Relaxed structures: Fd-3m Mg2GeO4(111) on P-3m1 Ba5Nb4O15(0001)

2 cells of Mg2GeO4(111) on 2 of Ba5Nb4O15(0001), with [1-10] along [11-20]; the film is strained by −0.4% and −0.4% in the plane and +0.3% along its normal. The learned potential PET-MAD placed the film on the substrate, for up to three pairs of terminations. DFT then relaxed up to 6 Å on each side of the interface, with the rest of the substrate held and the rest of the film rigid, and the same atoms of each slab alone.

The interface (20 Ba, 16 Ge, 32 Mg, 16 Nb and 124 O atoms), relaxed in r2SCAN+rVV10:
208
Lattice="5.789 0 0 0 10.0268 0 0 0 56" pbc="T T F"
Ba 0.001 3.347 7.378
Ba 2.896 8.36 7.378
O 1.411 0.825 7.633
O 4.366 0.81 7.636
O 2.9 3.378 7.637
O 1.471 5.823 7.636
O 4.306 5.839 7.633
O 0.005 8.391 7.637
Nb 0 0.001 8.451
Nb 2.894 5.015 8.451
Ba 2.894 1.672 9.693
Ba 5.788 6.685 9.693
O 5.787 1.716 9.946
O 1.411 4.155 9.947
O 4.381 4.158 9.945
O 2.893 6.729 9.946
O 1.487 9.171 9.945
O 4.305 9.168 9.947
Nb 0 3.344 10.991
Nb 2.895 8.357 10.991
Ba 0 0 12.223
O 2.894 0 12.223
O 1.447 2.507 12.223
O 4.342 2.507 12.223
O 0 5.013 12.223
Ba 2.894 5.013 12.223
O 1.447 7.52 12.223
O 4.342 7.52 12.223
Nb 2.894 1.671 13.461
Nb 0 6.685 13.461
O 1.469 0.848 14.485
O 4.32 0.848 14.485
O 2.894 3.317 14.485
O 1.426 5.861 14.485
O 4.363 5.861 14.485
O 0 8.331 14.485
Ba 0 3.342 14.68
Ba 2.894 8.356 14.68
Nb 0 0 15.957
Nb 2.894 5.013 15.957
O 0 1.647 16.784
O 1.468 4.19 16.784
O 4.321 4.19 16.784
O 2.894 6.66 16.784
O 1.426 9.204 16.784
O 4.363 9.204 16.784
Ba 2.894 1.671 17.262
Ba 0 6.685 17.262
Ba 0 3.342 18.938
Ba 2.894 8.356 18.938
O 1.426 0.823 19.415
O 4.363 0.823 19.415
O 2.894 3.367 19.415
O 1.468 5.837 19.415
O 4.321 5.837 19.415
O 0 8.38 19.415
Nb 0 0 20.243
Nb 2.894 5.013 20.243
Ba 2.894 1.671 21.52
Ba 0 6.685 21.52
O 0 1.696 21.714
O 1.426 4.165 21.714
O 4.363 4.165 21.714
O 2.894 6.709 21.714
O 1.469 9.179 21.714
O 4.32 9.179 21.714
Nb 0 3.342 22.738
Nb 2.894 8.356 22.738
Ba 0 0 23.976
O 2.894 0 23.976
O 1.447 2.507 23.976
O 4.342 2.507 23.976
O 0 5.013 23.976
Ba 2.894 5.013 23.976
O 1.447 7.52 23.976
O 4.342 7.52 23.976
Nb 2.892 1.652 25.21
Nb 5.783 6.697 25.227
O 1.477 0.85 26.235
O 4.357 0.869 26.201
O 2.902 3.342 26.214
O 1.422 5.848 26.249
O 0.003 8.336 26.228
O 4.365 5.864 26.264
Ba 5.785 3.341 26.375
Ba 2.867 8.342 26.495
Nb 5.74 0.069 27.7
Nb 2.872 4.903 27.686
O 1.451 4.121 28.52
O 4.334 4.159 28.547
O 4.331 9.269 28.453
O 5.767 1.698 28.572
O 2.843 6.579 28.563
O 1.336 9.155 28.568
Ba 5.713 6.627 29.015
Ba 3.031 1.729 29.33
Mg 5.707 3.275 30.039
Mg 2.853 6.728 30.498
Mg 1.357 9.182 30.492
O 0.24 5 31.087
O 1.479 2.66 31.169
O 4.402 7.614 31.167
O 2.892 10.023 31.247
O 5.745 0.089 31.285
O 4.385 2.56 31.292
O 3.064 5.046 31.272
O 1.399 7.523 31.364
Ge 1.652 4.259 31.897
Ge 4.359 9.255 31.876
Mg 4.613 5.79 32.32
Mg 1.446 1.05 32.375
Ge 4.409 2.566 33.019
Ge 1.498 7.577 33.146
O 2.94 1.743 33.621
O 4.439 4.244 33.635
O 2.977 6.737 33.608
O 4.38 9.238 33.648
O 1.49 9.273 33.628
O 0.066 1.745 33.661
O 1.534 4.247 33.66
O 0.049 6.714 33.656
Mg 0.058 0.073 34.824
Mg 2.946 0.073 34.819
Mg 1.513 2.565 34.845
Mg 2.986 5.075 34.818
Mg 4.392 7.569 34.825
Mg 0.061 5.059 34.855
O 1.514 0.898 36.023
O 4.413 0.889 36.03
O 0.05 3.393 36.021
O 2.957 3.412 36.03
O 1.519 5.902 36.03
O 4.408 5.911 36.023
O 0.062 8.426 36.03
O 2.944 8.407 36.021
Ge 4.398 2.562 36.63
Ge 1.503 7.575 36.63
Mg 1.509 4.236 37.218
Mg 4.403 9.249 37.218
Ge 1.513 0.896 37.805
Ge 4.408 5.909 37.805
O 2.954 0.045 38.405
O 0.072 0.065 38.414
O 1.497 2.57 38.405
O 4.397 2.561 38.412
O 0.06 5.059 38.405
O 2.967 5.078 38.414
O 1.502 7.574 38.412
O 4.392 7.583 38.405
Mg 4.403 0.893 39.599
Mg 0.061 3.4 39.598
Mg 2.956 3.401 39.598
Mg 1.508 5.907 39.599
Mg 0.062 8.415 39.598
Mg 2.956 8.413 39.598
O 0.062 1.741 40.79
O 2.944 1.722 40.781
O 1.514 4.24 40.783
O 4.413 4.231 40.79
O 0.05 6.736 40.781
O 2.957 6.755 40.79
O 1.519 9.245 40.79
O 4.408 9.253 40.783
Ge 1.503 0.891 41.39
Ge 4.398 5.904 41.39
Mg 4.403 2.565 41.978
Mg 1.509 7.578 41.978
Ge 1.513 4.238 42.565
Ge 4.408 9.252 42.565
O 1.502 0.89 43.172
O 4.392 0.899 43.165
O 0.072 3.407 43.174
O 2.954 3.388 43.165
O 1.497 5.912 43.165
O 4.397 5.903 43.172
O 0.06 8.401 43.165
O 2.967 8.42 43.174
Mg 4.386 4.237 44.343
Mg 0.099 1.726 44.393
Mg 2.967 1.735 44.361
Mg 0.019 6.746 44.368
Mg 2.94 6.729 44.404
Mg 1.501 9.249 44.389
O 2.953 0.077 45.521
O 1.562 2.533 45.543
O 2.957 5.052 45.523
O 5.769 5.096 45.465
O 0.103 0.071 45.602
O 4.488 2.559 45.602
O 1.45 7.561 45.592
O 4.368 7.556 45.578
Ge 1.448 4.257 46.013
Ge 4.406 9.249 46.03
Mg 1.804 0.929 46.931
Mg 4.409 5.658 46.927
Ge 4.619 2.576 47.389
Ge 1.358 7.493 47.382
O 1.121 4.33 47.684
O 4.295 9.338 47.796
O 2.742 6.61 47.986
O 0.263 1.798 48.078
O 3.178 1.773 48.086
O 4.199 4.117 48.114
O 5.663 6.847 48.056
O 1.492 9.136 48.072
Mg 5.756 0.059 48.634
Mg 2.436 3.476 48.61
Mg 4.073 7.697 48.605

The strained slab of Fd-3m Mg2GeO4(111) alone (16 Ge, 32 Mg and 64 O atoms), relaxed in r2SCAN+rVV10:
112
Lattice="5.789 0 0 0 10.0268 0 0 0 32" pbc="T T F"
Mg 5.342 3.32 6.986
Mg 2.879 6.73 7.002
Mg 1.174 9.133 6.997
O 1.315 2.663 7.472
O 0.317 5.021 7.496
O 3.19 4.981 7.499
O 4.405 7.692 7.509
O 2.772 9.969 7.522
O 5.634 0.2 7.594
O 1.4 7.485 7.795
O 4.024 2.457 7.909
Ge 1.756 4.199 8.198
Ge 4.258 9.337 8.211
Mg 1.522 1.129 8.676
Mg 4.737 5.863 8.66
Ge 4.355 2.538 9.581
Ge 1.521 7.577 9.568
O 1.606 4.234 9.982
O 4.468 4.267 10.041
O 3.01 6.725 9.97
O 1.481 9.275 10.006
O 4.353 9.262 9.998
O 0.075 1.74 10.064
O 2.889 1.702 10.133
O 0.071 6.723 10.08
Mg 0.056 0.071 11.196
Mg 2.925 0.051 11.233
Mg 0.082 5.059 11.239
Mg 3.004 5.074 11.199
Mg 4.4 7.574 11.208
Mg 1.498 2.559 11.254
O 1.515 0.894 12.42
O 4.415 0.885 12.427
O 0.051 3.39 12.417
O 2.958 3.409 12.426
O 1.52 5.899 12.427
O 4.41 5.907 12.42
O 0.064 8.422 12.426
O 2.946 8.403 12.417
Ge 4.4 2.558 13.027
Ge 1.505 7.572 13.027
Mg 1.51 4.232 13.615
Mg 4.405 9.246 13.615
Ge 1.515 0.893 14.202
Ge 4.41 5.906 14.202
O 2.956 0.042 14.802
O 0.074 0.061 14.81
O 1.499 2.566 14.802
O 4.399 2.557 14.809
O 0.062 5.055 14.802
O 2.968 5.075 14.81
O 1.504 7.571 14.809
O 4.393 7.58 14.802
Mg 4.404 0.89 15.995
Mg 0.063 3.397 15.995
Mg 2.958 3.398 15.995
Mg 1.51 5.903 15.995
Mg 0.064 8.411 15.995
Mg 2.958 8.41 15.995
O 0.064 1.738 17.186
O 2.946 1.719 17.177
O 1.515 4.236 17.18
O 4.415 4.228 17.186
O 0.051 6.732 17.177
O 2.958 6.751 17.186
O 1.52 9.241 17.186
O 4.41 9.25 17.18
Ge 1.505 0.887 17.786
Ge 4.4 5.901 17.786
Mg 4.405 2.561 18.375
Mg 1.51 7.575 18.375
Ge 1.515 4.235 18.962
Ge 4.41 9.248 18.962
O 1.504 0.886 19.569
O 4.393 0.895 19.562
O 0.074 3.403 19.57
O 2.956 3.384 19.562
O 1.499 5.908 19.562
O 4.399 5.899 19.569
O 0.062 8.398 19.562
O 2.968 8.417 19.57
Mg 4.388 4.233 20.739
Mg 0.101 1.723 20.79
Mg 2.969 1.731 20.758
Mg 0.021 6.743 20.764
Mg 2.942 6.726 20.8
Mg 1.503 9.245 20.785
O 2.955 0.074 21.918
O 1.563 2.53 21.94
O 2.958 5.048 21.919
O 5.771 5.092 21.862
O 0.104 0.067 21.999
O 4.489 2.556 21.998
O 1.452 7.557 21.989
O 4.37 7.552 21.974
Ge 1.449 4.253 22.41
Ge 4.408 9.246 22.427
Mg 1.806 0.926 23.327
Mg 4.411 5.654 23.324
Ge 4.621 2.572 23.785
Ge 1.359 7.489 23.778
O 1.123 4.327 24.081
O 4.296 9.335 24.193
O 2.744 6.607 24.382
O 0.265 1.794 24.475
O 3.18 1.77 24.482
O 4.201 4.114 24.51
O 5.665 6.844 24.452
O 1.494 9.133 24.469
Mg 5.757 0.055 25.03
Mg 2.438 3.473 25.007
Mg 4.075 7.693 25.002
